Relaxed point defects in Zr3GaC (Cmcm)

Each is one defect in a periodic cell, named by the atoms that it adds and removes. Nearby atoms may have rearranged, and its site needn't be the most stable one. Unless it was free, the lattice is the bulk crystal's, which may come from another functional.

One interstitial Ni atom (C14Ga14NiZr42), relaxed in r2SCAN with the lattice free:
71
Lattice="0 0.0109 9.0509 12.0042 5.8021 0.0069 24.0084 23.2082 0.0278" pbc="T T T"
C 13.713 11.652 0.029
Zr 6.833 4.291 0.432
Zr 12.023 10.119 0.369
Zr 15.403 10.119 0.369
Zr 17.152 15.872 0.419
Zr 20.594 15.895 0.446
Zr 25.718 21.707 0.419
Zr 34.283 27.476 0.433
Zr 12.014 6.32 2.232
Ga 13.713 8.674 2.223
Ga 5.092 2.861 2.262
Zr 8.549 6.333 2.257
Ga 10.33 8.663 2.269
Zr 13.713 12.191 2.259
Zr 17.142 12.159 2.266
Ga 18.874 14.446 2.263
Ga 15.434 14.484 2.253
Zr 18.878 17.937 2.271
Zr 22.289 17.961 2.272
Ga 23.997 20.286 2.26
Zr 27.417 23.726 2.253
Ga 32.561 26.05 2.277
Zr 6.825 4.292 4.088
Zr 12.042 10.127 4.149
Zr 15.384 10.127 4.149
Zr 17.163 15.868 4.101
Zr 20.602 15.896 4.102
Zr 25.718 21.681 4.086
Zr 34.272 27.472 4.114
C 8.552 5.747 4.515
C 17.133 11.597 4.524
C 13.713 11.694 4.495
C 18.875 17.351 4.529
C 22.298 17.399 4.531
C 23.967 23.161 4.52
C 27.468 23.161 4.52
Zr 1.709 1.387 4.833
Zr 10.247 7.215 4.88
Zr 15.466 13.131 4.913
Zr 18.875 13.073 4.947
Zr 23.965 18.933 4.92
Zr 29.184 24.622 4.9
Zr 20.556 18.875 4.954
Ni 13.713 9.082 6.372
Ga 3.844 2.831 6.843
Zr 8.508 5.182 6.783
Ga 11.578 8.633 6.85
Zr 17.2 11.106 6.794
Zr 13.713 11.346 6.8
Ga 17.167 14.518 6.785
Ga 20.622 14.495 6.785
Zr 18.919 16.786 6.797
Zr 22.231 16.908 6.801
Ga 22.264 20.32 6.792
Ga 25.718 20.288 6.791
Zr 24.017 22.602 6.786
Zr 27.418 22.602 6.786
Ga 30.813 26.099 6.799
Zr 1.709 1.479 8.563
Zr 18.87 13.083 8.63
Zr 20.561 18.885 8.637
Zr 10.236 7.227 8.704
Zr 15.47 13.131 8.658
Zr 23.961 18.933 8.665
Zr 29.195 24.634 8.724
C 8.547 5.753 9.047
C 23.993 23.187 9.045
C 27.442 23.187 9.045
C 17.141 11.606 9.059
C 18.88 17.357 9.061
C 22.29 17.408 9.066
